Relaxed surfaces of BaO16P4Sb2 (R-3)

Miller indices refer to the conventional cell with roughly a = 4.8 Å, c = 42.6 Å. A slab's termination, or an adsorbate's site, needn't be the most stable one. Unless it was free, the lattice is the bulk crystal's, which may come from another functional.

A (0001) slab (1 Ba, 16 O, 4 P and 2 Sb atoms), relaxed in r2SCAN+rVV10:
23
Lattice="4.8678 0 0 -2.4339 4.2157 0 0 0 29.8102" pbc="T T F"
O 0 0 7.856
P 0 0 9.296
O -0.643 1.282 9.992
O 1.645 3.018 9.992
O -1.002 4.131 9.992
Sb 0 2.81 10.955
O 2.946 0.024 12.303
O 0.981 1.652 12.303
O 3.374 2.54 12.303
P 2.434 1.405 12.78
O 2.434 1.405 14.291
Ba 0 2.81 14.905
O 0 0 15.519
P 0 0 17.03
O -0.512 1.382 17.507
O 1.494 3.081 17.507
O -0.981 3.968 17.507
Sb 0 2.81 18.855
O 3.077 0.123 19.818
O 1.002 1.489 19.818
O 3.223 2.603 19.818
P 2.434 1.405 20.514
O 2.434 1.405 21.954

A (0001) slab (2 Ba, 32 O, 8 P and 4 Sb atoms), relaxed in r2SCAN+rVV10 with the first 26 atoms held:
46
Lattice="4.8678 0 0 -2.4339 4.2157 0 0 0 43.9528" pbc="T T F"
O 2.434 1.405 14.292
Ba 0 2.81 14.905
O 0 0 15.518
P 0 0 17.029
O -0.507 1.385 17.504
O 1.488 3.084 17.504
O -0.981 3.962 17.504
Sb 0 2.81 18.858
O 3.101 0.144 19.775
O 1.008 1.458 19.775
O 3.193 2.613 19.775
P 2.434 1.405 20.465
O 2.434 1.405 21.91
O 0 2.81 22.043
P 0 2.81 23.488
O -0.759 1.602 24.178
O 1.426 2.757 24.178
O -0.667 4.072 24.178
Sb 2.434 1.405 25.095
O 3.415 0.253 26.448
O 0.946 1.131 26.448
O 2.941 2.831 26.448
P 0 0 26.923
O 0 0 28.434
Ba 2.434 1.405 29.048
O 0 2.81 29.661
O 0 0 7.855
P 0 0 9.295
O -0.643 1.282 9.991
O 1.645 3.018 9.991
O -1.002 4.132 9.991
Sb 0 2.81 10.954
O 2.946 0.024 12.303
O 0.981 1.652 12.303
O 3.374 2.54 12.303
P 2.434 1.405 12.78
P 0 2.81 31.172
O -0.94 1.676 31.65
O 1.452 2.563 31.65
O -0.512 4.192 31.65
Sb 2.434 1.405 32.998
O 3.436 0.084 33.962
O 0.789 1.198 33.962
O 3.077 2.933 33.962
P 0 0 34.658
O 0 0 36.098
